Relaxed point defects in AlGaTe2 (Cm)

Each is one defect in a periodic cell, named by the atoms that it adds and removes. Nearby atoms may have rearranged, and its site needn't be the most stable one. Unless it was free, the lattice is the bulk crystal's, which may come from another functional.

One Al vacancy (Al14Ga15Te30), relaxed in r2SCAN+rVV10:
59
Lattice="-2.7794 0 10.2539 11.6923 -10.2087 -10.3719 11.6923 10.2087 -10.3719" pbc="T T T"
Te 22.217 0.001 -18.946
Al 21.106 0.001 -16.49
Te 19.43 -2.042 -16.16
Te 19.43 2.044 -16.16
Ga 16.475 -4.107 -12.39
Ga 16.488 0.001 -12.4
Ga 16.475 4.108 -12.39
Te 18.215 -2.057 -12.284
Te 18.215 2.059 -12.284
Al 14.283 -4.079 -11.24
Al 14.313 0.001 -11.226
Al 14.283 4.08 -11.24
Al 18.019 -2.03 -9.67
Al 18.019 2.032 -9.67
Te 10.579 -6.203 -8.577
Te 14.157 -4.115 -8.6
Te 10.713 -2.09 -8.611
Te 14.109 0.001 -8.592
Te 10.713 2.092 -8.611
Te 14.157 4.116 -8.6
Te 10.579 6.204 -8.577
Ga 15.845 -2.035 -8.5
Ga 15.845 2.037 -8.5
Al 9.568 -2.104 -6.289
Al 9.568 2.106 -6.289
Te 7.912 0.001 -6.157
Al 9.454 -6.158 -6.137
Al 9.454 6.16 -6.137
Te 7.835 -4.075 -5.787
Te 7.835 4.077 -5.787
Te 12.979 -4.103 -4.704
Te 12.992 0.001 -4.711
Te 12.979 4.104 -4.704
Ga 11.288 -6.166 -4.469
Ga 11.266 -2.04 -4.478
Ga 11.266 2.041 -4.478
Ga 11.288 6.167 -4.469
Te 10.016 -6.036 -2.011
Te 10.143 -2.022 -1.973
Te 10.143 2.024 -1.973
Te 10.016 6.037 -2.011
Te 6.497 -4.032 -1.875
Te 6.497 4.033 -1.875
Ga 4.649 -2.111 -1.836
Ga 4.649 2.113 -1.836
Al 2.405 -2.135 -0.863
Al 2.405 2.137 -0.863
Te 5.856 0.001 -0.622
Al 6.508 -4.058 0.76
Al 6.508 4.06 0.76
Ga 4.267 0.001 1.574
Te 2.548 -2.036 1.761
Te 2.548 2.038 1.761
Ga 4.28 -4.115 1.851
Ga 4.28 4.117 1.851
Te 1.327 -1.983 5.796
Te 1.327 1.985 5.796
Ga -0.454 0.001 5.935
Te -1.632 0.001 8.429
